Relaxed surfaces of GaTe (C2/m)

Miller indices refer to the conventional cell with roughly a = 17.4 Å, b = 4.1 Å, c = 10.5 Å, beta = 104.4°. A slab's termination, or an adsorbate's site, needn't be the most stable one. Unless it was free, the lattice is the bulk crystal's, which may come from another functional.

A (20-1) slab (12 Ga and 12 Te atoms), relaxed in r2SCAN+rVV10:
24
Lattice="4.0837 0 0 2.0419 11.8157 0 0 0 27.1968" pbc="T T F"
Te 4.084 9.072 7.14
Te 2.042 5.412 7.873
Te 4.084 0.904 7.977
Ga 2.042 8 8.475
Ga 4.084 11.178 8.746
Ga 4.084 4.821 9.5
Ga 4.084 2.482 10.149
Ga 2.042 7.949 10.894
Ga 4.084 11.111 11.166
Te 4.084 6.412 11.667
Te 2.042 1.88 11.776
Te 2.042 10.045 12.501
Te 2.042 4.629 14.696
Te 4.084 0.978 15.421
Te 4.084 8.262 15.53
Ga 4.084 3.563 16.031
Ga 2.042 6.724 16.303
Ga 2.042 0.376 17.048
Ga 4.084 9.853 17.697
Ga 4.084 3.496 18.45
Ga 2.042 6.674 18.722
Te 2.042 1.954 19.22
Te 2.042 9.262 19.324
Te 4.084 5.601 20.057
